Relaxed surfaces of InAsY4Bi3 (P4/nmm)

Miller indices refer to the conventional cell with roughly a = 4.4 Å, c = 27.8 Å. A slab's termination, or an adsorbate's site, needn't be the most stable one. Unless it was free, the lattice is the bulk crystal's, which may come from another functional.

A (001) slab (2 As, 6 Bi, 2 In and 8 Y atoms), relaxed in RPBE with the first 10 atoms held:
18
Lattice="4.4393 0 0 0 4.4393 0 0 0 40.2421" pbc="T T F"
Bi 3.329 3.329 6.217
Y 1.11 1.11 6.665
As 1.11 1.11 9.448
Y 3.329 3.329 9.48
In 1.11 1.11 12.115
In 3.329 3.329 12.783
Y 1.11 1.11 15.356
As 3.329 3.329 15.478
Y 3.329 3.329 18.38
Bi 1.11 1.11 18.498
Bi 3.329 3.329 21.619
Y 1.11 1.11 21.713
Y 3.329 3.329 24.822
Bi 1.11 1.11 24.921
Bi 3.329 3.329 28.02
Y 1.11 1.11 28.161
Y 3.329 3.329 31.115
Bi 1.11 1.11 31.486

A (001) slab with H added as an adsorbate (4 As, 12 Bi, 1 H, 4 In and 16 Y atoms), relaxed in RPBE with the first 20 atoms held:
37
Lattice="4.4393 4.4393 0 -4.4393 4.4393 0 0 0 40.2421" pbc="T T F"
Bi -1.11 3.329 6.217
Bi 3.329 3.329 6.217
Y 1.11 1.11 6.665
Y 1.11 5.549 6.665
As 1.11 1.11 9.448
As 1.11 5.549 9.448
Y -1.11 3.329 9.48
Y 3.329 3.329 9.48
In 1.11 1.11 12.115
In 1.11 5.549 12.115
In -1.11 3.329 12.783
In 3.329 3.329 12.783
Y 1.11 1.11 15.356
Y 1.11 5.549 15.356
As -1.11 3.329 15.478
As 3.329 3.329 15.478
Y -1.11 3.329 18.38
Y 3.329 3.329 18.38
Bi 1.11 1.11 18.498
Bi 1.11 5.549 18.498
Bi -1.111 3.331 21.622
Bi 3.331 3.331 21.622
Y 1.11 1.114 21.706
Y 1.11 5.548 21.705
Y -1.098 3.332 24.828
Y 3.318 3.332 24.828
Bi -3.329 5.539 24.905
Bi 1.11 5.564 24.904
Bi -1.09 3.332 28.033
Bi 3.31 3.332 28.033
Y -3.329 5.53 28.114
Y 1.11 5.572 28.113
Y -0.77 3.331 31.127
Y 2.99 3.331 31.127
Bi -3.329 5.18 31.462
Bi 1.11 5.922 31.463
H 1.11 3.332 32.177

A (001) slab with H added as an adsorbate (4 As, 12 Bi, 1 H, 4 In and 16 Y atoms), relaxed in RPBE with the first 16 atoms held:
37
Lattice="4.4393 4.4393 0 -4.4393 4.4393 0 0 0 40.2421" pbc="T T F"
Bi 1.11 1.11 6.25
Bi 1.11 5.549 6.25
Y -1.11 3.329 6.609
Y 3.329 3.329 6.609
Y 1.11 1.11 9.588
Y 1.11 5.549 9.588
Bi -1.11 3.329 9.703
Bi 3.329 3.329 9.703
Bi 1.11 1.11 12.843
Bi 1.11 5.549 12.843
Y -1.11 3.329 12.883
Y 3.329 3.329 12.883
Y 1.11 1.11 16.037
Y 1.11 5.549 16.037
Bi -1.11 3.329 16.109
Bi 3.329 3.329 16.109
Bi 1.11 1.11 19.237
Bi 1.11 5.549 19.234
Y -1.11 3.329 19.366
Y 3.329 3.329 19.366
As -1.11 3.329 22.264
As 3.329 3.329 22.264
Y 1.11 1.11 22.387
Y 1.11 5.549 22.368
In -1.11 3.329 24.974
In 3.329 3.329 24.974
In 1.11 1.11 25.649
In 1.11 5.549 25.618
As 1.11 1.11 28.324
Y -1.11 3.329 28.33
Y 3.329 3.329 28.33
As 1.11 5.549 28.301
Y 1.11 5.549 31.136
Y 1.11 1.11 31.38
Bi -1.11 3.329 31.51
Bi 3.329 3.329 31.51
H 1.11 1.11 33.368

A (001) slab with CO added as an adsorbate (4 As, 12 Bi, 1 C, 4 In, 1 O and 16 Y atoms), relaxed in RPBE with the first 20 atoms held:
38
Lattice="4.4393 4.4393 0 -4.4393 4.4393 0 0 0 40.2421" pbc="T T F"
Bi -1.11 3.329 6.217
Bi 3.329 3.329 6.217
Y 1.11 1.11 6.665
Y 1.11 5.549 6.665
As 1.11 1.11 9.448
As 1.11 5.549 9.448
Y -1.11 3.329 9.48
Y 3.329 3.329 9.48
In 1.11 1.11 12.115
In 1.11 5.549 12.115
In -1.11 3.329 12.783
In 3.329 3.329 12.783
Y 1.11 1.11 15.356
Y 1.11 5.549 15.356
As -1.11 3.329 15.478
As 3.329 3.329 15.478
Y -1.11 3.329 18.38
Y 3.329 3.329 18.38
Bi 1.11 1.11 18.498
Bi 1.11 5.549 18.498
Bi -1.114 3.341 21.619
Bi 3.326 3.341 21.615
Y 1.106 1.122 21.713
Y 1.106 5.561 21.713
Y -1.117 3.349 24.823
Y 3.323 3.35 24.825
Bi 1.104 1.13 24.918
Bi 1.102 5.57 24.918
Bi -1.119 3.355 28.02
Bi 3.321 3.353 28.003
Y 1.099 1.134 28.164
Y 1.103 5.573 28.164
Y -1.12 3.357 31.112
Y 3.318 3.363 31.161
Bi 1.102 1.142 31.504
Bi 1.096 5.583 31.502
C 3.281 3.528 33.688
O 3.262 3.609 34.831

A (001) slab (4 As, 12 Bi, 4 In and 16 Y atoms), relaxed in RPBE with the first 20 atoms held:
36
Lattice="4.4393 4.4393 0 -4.4393 4.4393 0 0 0 40.2421" pbc="T T F"
Bi -1.11 3.329 6.217
Bi 3.329 3.329 6.217
Y 1.11 1.11 6.665
Y 1.11 5.549 6.665
As 1.11 1.11 9.448
As 1.11 5.549 9.448
Y -1.11 3.329 9.48
Y 3.329 3.329 9.48
In 1.11 1.11 12.115
In 1.11 5.549 12.115
In -1.11 3.329 12.783
In 3.329 3.329 12.783
Y 1.11 1.11 15.356
Y 1.11 5.549 15.356
As -1.11 3.329 15.478
As 3.329 3.329 15.478
Y -1.11 3.329 18.38
Y 3.329 3.329 18.38
Bi 1.11 1.11 18.498
Bi 1.11 5.549 18.498
Bi -1.11 3.33 21.618
Bi 3.329 3.33 21.618
Y 1.11 1.11 21.71
Y 1.11 5.55 21.71
Y -1.11 3.33 24.82
Y 3.33 3.33 24.82
Bi 1.11 1.111 24.916
Bi 1.11 5.549 24.916
Bi -1.11 3.33 28.017
Bi 3.33 3.33 28.017
Y 1.11 1.111 28.148
Y 1.11 5.55 28.148
Y -1.114 3.332 31.11
Y -1.106 7.771 31.11
Bi 1.11 1.116 31.501
Bi 1.11 5.547 31.5
